Relaxed structures: Si0.28125Ge0.71875/Si0.90625Ge0.09375 on Si0.90625Ge0.09375(001)

Each layer is strained to the substrate's lattice, and an alloy is one quasirandom cell.

A superlattice of the two layers (Ge36Si60), relaxed in r2SCAN:
96
Lattice="7.7103 0 0 0 7.7103 0 0 0 33.3786" pbc="T T T"
Si 0.004 0.005 0.708
Ge 3.852 0.001 0.716
Ge 0 3.853 0.665
Si 3.854 3.857 0.674
Si 1.9 0.022 2.102
Ge 1.949 3.833 2.101
Ge 5.76 3.859 2.092
Si 5.811 7.708 2.082
Si 1.926 1.902 3.495
Ge 5.783 1.894 3.505
Ge 1.9 5.81 3.511
Ge 5.811 5.818 3.522
Ge 0.031 1.918 4.929
Ge 3.823 1.909 4.929
Si 0.006 5.792 4.941
Ge 3.851 5.798 4.94
Ge 0.004 3.885 6.347
Ge 3.851 3.856 6.371
Ge 0.031 7.68 6.383
Ge 3.822 7.706 6.407
Ge 1.918 3.869 7.82
Ge 5.792 3.866 7.815
Si 1.926 7.695 7.819
Ge 5.783 7.699 7.814
Ge 1.923 1.894 9.219
Ge 5.787 1.923 9.245
Ge 1.927 5.815 9.273
Ge 5.783 5.787 9.3
Ge 0.006 1.885 10.687
Ge 3.848 1.94 10.685
Si 0.01 5.819 10.69
Si 3.844 5.772 10.689
Ge 0.013 3.878 12.057
Si 3.841 3.883 12.062
Si 0.006 7.683 12.113
Ge 3.85 7.681 12.119
Si 1.9 0.01 13.506
Ge 1.951 3.843 13.504
Ge 5.759 3.87 13.464
Si 5.811 7.695 13.481
Si 1.927 1.901 14.884
Ge 5.783 1.904 14.874
Ge 1.901 5.809 14.929
Ge 5.81 5.806 14.921
Ge 0.024 1.927 16.313
Ge 3.831 1.913 16.314
Ge 3.858 5.794 16.355
Si 7.709 5.783 16.353
Si 3.856 0.008 17.744
Si 3.853 3.845 17.72
Si 0.003 3.87 17.71
Si -0.001 7.694 17.712
Si 1.921 0 19.072
Si 5.789 0.004 19.081
Si 1.926 3.855 19.072
Si 5.784 3.851 19.069
Si 1.924 1.924 20.427
Si 5.787 1.93 20.437
Si 1.928 5.786 20.422
Si 5.783 5.78 20.432
Si 0.005 1.925 21.787
Si 3.851 1.924 21.787
Si 0.008 5.784 21.782
Si 3.847 5.786 21.783
Si 0.005 0 23.146
Si 0.029 3.854 23.126
Si 3.826 3.858 23.131
Si 3.851 7.707 23.152
Si 1.925 0.004 24.516
Si 1.924 3.852 24.515
Ge 5.787 3.876 24.493
Si 5.786 7.691 24.496
Si 1.927 1.928 25.885
Ge 5.783 1.902 25.908
Si 1.904 5.783 25.862
Si 5.807 5.807 25.883
Si 0.029 1.924 27.274
Si 3.826 1.928 27.276
Si 0.006 5.789 27.251
Ge 3.851 5.784 27.252
Si 3.845 0.02 28.636
Si 3.851 3.837 28.644
Si 0.004 3.86 28.614
Si 0.01 7.708 28.624
Si 1.93 0 29.989
Si 5.781 0.004 29.972
Si 1.919 3.858 29.989
Si 5.792 3.854 29.982
Si 1.925 1.925 31.343
Si 5.786 1.922 31.336
Si 1.928 5.787 31.342
Si 5.783 5.79 31.336
Si 3.857 1.944 32.692
Si 7.708 1.896 32.69
Si 0.002 5.817 32.692
Si 3.853 5.768 32.694
